Relaxed crystal structures

NpP2 (I4mm), relaxed in r2SCAN:
{"group": "I4mm", "cell": {"a": 5.493, "c": 15.842}, "sites": [["Np", "2a", 0, 0, 0], ["Np", "2a", 0, 0, 0.4801], ["Np", "4b", 0, 0.5, 0.2042], ["P", "2a", 0, 0, 0.1745], ["P", "2a", 0, 0, 0.6612], ["P", "4b", 0, 0.5, 0.0266], ["P", "8c", 0.2086, 0.2086, 0.8495]]}

PaP2 (P4/nmm), relaxed in r2SCAN:
{"group": "P4/nmm", "origin": 2, "cell": {"a": 3.862, "c": 7.872}, "sites": [["Pa", "2c", 0.25, 0.25, 0.2775], ["P", "2a", 0.75, 0.25, 0], ["P", "2c", 0.25, 0.25, 0.6387]]}

PaP2 (C2/m), relaxed in r2SCAN:
{"group": "C2/m", "cell": {"a": 9.407, "b": 3.99, "c": 7.574, "beta": 115.36}, "sites": [["Pa", "4i", 0.1869, 0, 0.2108], ["P", "4i", 0.444, 0, 0.1042], ["P", "4i", 0.1248, 0, 0.5401]]}

ThP2 (P4/nmm), relaxed in r2SCAN:
{"group": "P4/nmm", "origin": 2, "cell": {"a": 3.973, "c": 8.377}, "sites": [["Th", "2c", 0.25, 0.25, 0.2813], ["P", "2a", 0.75, 0.25, 0], ["P", "2c", 0.25, 0.25, 0.6355]]}

ThP2 (I4mm), relaxed in r2SCAN:
{"group": "I4mm", "cell": {"a": 5.707, "c": 16.586}, "sites": [["Th", "2a", 0, 0, 0], ["Th", "2a", 0, 0, 0.4818], ["Th", "4b", 0, 0.5, 0.2042], ["P", "2a", 0, 0, 0.1741], ["P", "2a", 0, 0, 0.6599], ["P", "4b", 0, 0.5, 0.0275], ["P", "8c", 0.2008, 0.2008, 0.8489]]}

LaP2 (Pnma), relaxed in r2SCAN:
{"group": "Pnma", "cell": {"a": 6.367, "b": 4.018, "c": 10.642}, "sites": [["La", "4c", 0.2067, 0.25, 0.3817], ["P", "4c", 0.157, 0.25, 0.6664], ["P", "4c", 0.2019, 0.25, 0.1022]]}

YP2 (Pnma), relaxed in r2SCAN:
{"group": "Pnma", "cell": {"a": 6.547, "b": 3.591, "c": 9.717}, "sites": [["Y", "4c", 0.1926, 0.25, 0.3541], ["P", "4c", 0.1574, 0.25, 0.6528], ["P", "4c", 0.1141, 0.25, 0.0493]]}

ThP2 (Pnma), relaxed in r2SCAN:
{"group": "Pnma", "cell": {"a": 6.065, "b": 4.12, "c": 10.149}, "sites": [["Th", "4c", 0.2106, 0.25, 0.3804], ["P", "4c", 0.1415, 0.25, 0.6751], ["P", "4c", 0.2059, 0.25, 0.0941]]}
